Relaxed structures from a DFT study of one Sn atom on free-standing graphene with a single C vacancy whose 3 rim atoms are replaced by N

They can include metastable forms and reference structures, such as a clean host or a free molecule. Learned potentials proposed many of the starting structures, and made any amorphous part.

A slab (C68N3Sn), relaxed in r2SCAN+rVV10:
72
Lattice="14.7285 0 0 -7.3642 12.7552 0 0 0 14" pbc="T T F"
C -0.001 5.674 6.038
C 2.455 5.671 6.045
C -1.231 6.379 6.023
C 1.229 6.379 6.02
C -1.229 7.794 6.005
C 1.228 7.794 6.006
C -2.457 8.501 6.029
C -0.001 8.504 5.998
C 2.454 8.5 6.034
C -2.45 9.917 6.046
C 0 9.922 6.007
C -1.227 10.631 6.025
C 1.224 10.631 6.033
C -1.227 12.047 6.048
C 4.913 0.002 6.099
C 7.363 0.003 6.057
C 9.812 0.003 6.119
C 4.9 1.418 6.138
C 7.363 1.419 6.086
C 6.13 2.127 6.105
C 8.594 2.127 6.114
C 3.677 3.536 6.137
C 6.135 3.543 6.113
C 8.591 3.543 6.121
C 1.229 3.562 6.149
C 4.907 4.248 6.106
C 9.819 4.248 6.119
C -0.001 4.267 6.11
C 2.458 4.255 6.097
C 7.362 4.252 6.116
C 12.267 4.255 6.107
C -2.458 5.67 6.053
C 4.91 5.668 6.091
C 7.362 5.67 6.128
C 9.816 5.668 6.099
C 3.683 6.377 6.059
C 6.138 6.381 6.124
C 8.586 6.382 6.127
C 11.042 6.376 6.066
C -3.684 7.793 6.061
C 3.68 7.792 6.063
C 4.907 8.498 6.129
C 9.818 8.498 6.122
C 2.449 9.918 6.058
C -3.672 10.622 6.119
C 3.667 10.621 6.14
C 1.224 12.048 6.059
C 9.826 1.417 6.154
C 3.66 2.115 6.207
C 11.066 2.114 6.223
C 11.049 3.536 6.151
C -1.231 3.559 6.157
C 6.14 7.802 6.167
C 8.586 7.802 6.166
C 7.362 8.527 6.239
C -4.896 9.909 6.169
C 4.893 9.908 6.185
C -3.667 12.04 6.154
C 3.665 12.041 6.18
C 2.423 1.403 6.338
C -1.203 2.163 6.343
C 1.203 2.162 6.332
C -4.893 12.715 6.339
C 12.303 1.4 6.355
C 7.36 9.955 6.368
C -6.094 10.635 6.355
C 6.093 10.632 6.363
C 4.888 12.715 6.359
N 0.001 1.552 6.527
N -6.019 11.979 6.531
N 6.02 11.979 6.549
Sn 0.002 0.012 8.002

A slab (C68N3Sn, net moment 1 μB), relaxed in r2SCAN+rVV10:
72
Lattice="14.7285 0 0 -7.3642 12.7552 0 0 0 14" pbc="T T F"
C -2.473 4.301 5.743
C -2.463 5.712 5.744
C -1.239 3.613 5.786
C 11.036 3.577 5.786
C -0.007 4.306 5.801
C 9.807 4.273 5.787
C 0 5.72 5.797
C 9.812 5.689 5.779
C -3.691 6.409 5.777
C -1.23 6.422 5.788
C 8.582 6.386 5.845
C -1.22 2.222 5.944
C 11.045 2.166 5.927
C 6.119 3.548 5.941
C 1.207 3.581 5.891
C 8.581 3.555 5.861
C 2.441 4.273 5.902
C 4.885 4.251 5.934
C 7.349 4.257 5.876
C 2.449 5.692 5.884
C 4.895 5.67 5.928
C 7.356 5.674 5.874
C 1.23 6.419 5.866
C 3.677 6.391 5.931
C -3.683 7.822 5.869
C -1.223 7.833 5.873
C -2.456 8.533 5.917
C 7.353 1.437 6.026
C 9.827 1.444 6.028
C 6.111 2.136 6.011
C 8.584 2.142 5.96
C 1.155 2.172 6.047
C 3.651 3.541 5.966
C 6.13 6.382 5.954
C 1.237 7.835 5.952
C 3.68 7.808 6.034
C 8.594 7.796 5.95
C -4.911 8.515 5.974
C 0.008 8.539 5.958
C -2.452 9.944 6.025
C 0.017 9.956 6.049
C 4.884 0.015 6.116
C 7.369 0.021 6.089
C 4.871 1.428 6.081
C 12.273 1.473 6.086
N -0.054 1.561 6.099
C 3.621 2.114 6.073
C 6.141 7.783 6.105
C 2.469 8.539 6.07
C 7.379 8.489 6.14
C -4.902 9.919 6.139
C -3.685 10.637 6.122
C -1.221 10.656 6.057
C 1.25 10.662 6.143
C -1.233 12.07 6.092
C 9.856 0.033 6.192
C 2.371 1.403 6.175
C 4.906 8.495 6.193
C 2.488 9.958 6.207
C -3.709 12.055 6.184
C 1.249 12.079 6.151
C -4.972 12.718 6.314
C -6.112 10.621 6.407
C 3.723 10.654 6.437
C 3.749 12.116 6.421
C 12.318 0.122 6.476
C 4.892 9.865 6.512
C 7.409 9.864 6.464
N -6.111 11.978 6.548
C 6.162 10.314 7.07
Sn 14.224 0.12 7.73
N 6.244 10.816 8.257

A slab (C68N3Sn, net moment 1 μB), relaxed in r2SCAN+rVV10:
72
Lattice="14.7285 0 0 -7.3642 12.7552 0 0 0 14" pbc="T T F"
N -0.936 1.743 5.57
C -1.156 2.74 6.185
C -1.207 3.693 7.168
Sn -0.346 0.89 7.638
C -2.455 4.268 7.618
C 0.045 4.291 7.562
C 1.257 3.54 7.716
C 1.301 2.136 7.801
C -2.451 5.671 7.814
C 0.024 5.671 7.816
C -1.216 6.378 7.843
C 2.49 1.415 7.923
C 11.102 3.507 7.857
C 2.486 4.246 7.883
C 3.722 2.116 7.98
C 3.712 3.535 7.976
C 9.864 4.225 7.98
C 2.478 5.656 7.984
C 9.839 5.655 7.983
C -3.675 6.375 7.956
C 1.245 6.363 7.992
C -3.682 7.796 8.012
C -1.223 7.78 7.989
C -4.909 8.514 8.049
C -2.453 8.495 8.022
C -4.907 9.937 8.045
C -3.67 10.622 8.047
C -6.123 10.694 8.046
C -3.655 12.039 8.038
N -6.064 12.064 7.959
C -4.876 12.723 7.973
C 4.945 1.41 8.059
C 6.172 2.118 8.1
C 8.631 2.107 8.139
C 11.132 2.061 8.067
C 6.172 3.535 8.089
C 8.631 3.526 8.078
C 4.942 4.245 8.057
C 7.402 4.241 8.091
C 4.937 5.66 8.096
C 7.39 5.662 8.088
C 3.701 6.358 8.099
C 6.165 6.375 8.126
C 8.609 6.376 8.053
C 1.228 7.767 8.117
C 8.596 7.804 8.074
C 0.001 8.483 8.099
C 7.374 8.534 8.14
C -2.45 9.908 8.069
C -1.225 10.616 8.13
C -1.22 12.033 8.142
C -2.432 12.751 8.079
C 12.291 1.261 8.198
C 7.395 1.404 8.155
C 9.858 1.389 8.194
C 3.687 7.767 8.202
C 6.157 7.795 8.176
C 2.45 8.464 8.222
C 4.913 8.475 8.249
C -0.006 9.898 8.178
C 7.364 9.973 8.156
C 0.003 12.74 8.194
C 2.429 9.87 8.313
C 4.886 9.877 8.343
C 1.213 10.602 8.278
C 6.095 10.623 8.299
C 1.209 12.021 8.282
C 2.429 12.728 8.327
C 3.643 10.562 8.394
C 3.603 11.967 8.43
N 5.994 11.959 8.365
C 4.803 12.644 8.406
